Relaxed surfaces of ThPbO4 (P2/c)

Miller indices refer to the conventional cell with roughly a = 5.4 Å, b = 5.7 Å, c = 5.5 Å, beta = 94.0°. A slab's termination, or an adsorbate's site, needn't be the most stable one. Unless it was free, the lattice is the bulk crystal's, which may come from another functional.

A (001) slab (16 O, 4 Pb and 4 Th atoms), relaxed in r2SCAN+rVV10:
24
Lattice="5.3131 0 0 -0.1235 5.5884 0 0 0 26.1975" pbc="T T F"
O 3.801 2.82 7.798
O 1.327 5.563 7.798
Pb 2.626 1.397 8.668
Th -0.093 4.191 8.892
O 4.032 0.294 9.821
O 1.22 2.5 9.821
O 3.998 3.11 10.644
O 1.13 5.273 10.644
Th -0.031 1.397 11.654
Pb 2.564 4.191 11.698
O 1.237 3.027 12.796
O 3.891 5.355 12.796
O 1.298 0.233 13.402
O 3.953 2.561 13.402
Pb 2.626 1.397 14.499
Th -0.093 4.191 14.543
O 4.06 0.315 15.553
O 1.192 2.479 15.553
O 3.97 3.088 16.376
O 1.158 5.295 16.376
Th -0.031 1.397 17.305
Pb 2.564 4.191 17.529
O 3.862 0.026 18.399
O 1.389 2.768 18.399

A (112) slab (40 O, 10 Pb and 10 Th atoms), relaxed in r2SCAN+rVV10:
60
Lattice="7.714 0 0 0.3101 9.59 0 0 0 27.6971" pbc="T T F"
O 6.823 8.296 7.695
O 2.747 8.501 7.925
O 4.392 5.741 8.407
Pb 0.906 7.888 8.538
Th 4.823 7.872 8.701
O 0.96 5.752 8.947
O 6.8 2.491 9.94
Th 3.055 4.876 9.888
O 3.145 2.404 10.056
Pb 7.014 4.846 10.148
O 6.423 6.883 10.155
O 3.292 7.153 10.363
O 0.838 8.97 10.424
O 5.35 9.31 10.634
Pb 5.022 1.811 10.876
O 1.062 3.942 10.899
O 5.104 4.351 10.947
Th 1.106 1.58 10.993
Th 7.04 8.077 12.05
O 2.645 0.418 12.278
Pb 3.172 7.917 12.273
O 7.041 0.83 12.442
O 2.952 5.295 12.356
O 7.165 5.568 12.403
O 4.69 2.409 12.87
O 5.017 7.238 12.988
O 1.354 7.484 13.15
O 1.333 2.6 13.204
Pb 1.156 4.702 13.27
Th 5.025 4.765 13.332
Th 3.084 1.496 14.365
Pb 6.953 1.559 14.427
O 6.777 3.661 14.493
O 7.065 8.367 14.547
O 3.403 8.612 14.709
O 3.42 3.851 14.827
O 0.945 0.693 15.294
O 5.157 0.966 15.341
O 1.068 5.431 15.255
O 5.464 5.843 15.419
Pb 5.247 7.933 15.424
Th 1.379 7.773 15.647
Th 7.003 4.68 16.704
O 3.005 1.91 16.751
O 7.047 2.318 16.798
Pb 3.087 4.45 16.822
O 3.069 6.541 17.063
O 7.582 6.881 17.273
O 5.128 8.698 17.334
Pb 1.095 1.414 17.549
O 1.997 8.968 17.542
O 4.964 3.857 17.641
Th 5.054 1.385 17.81
O 1.309 3.769 17.757
O 7.149 0.508 18.75
Th 3.597 7.979 18.997
Pb 7.513 7.963 19.159
O 3.717 0.52 19.29
O 5.673 7.349 19.773
O 1.597 7.554 20.002
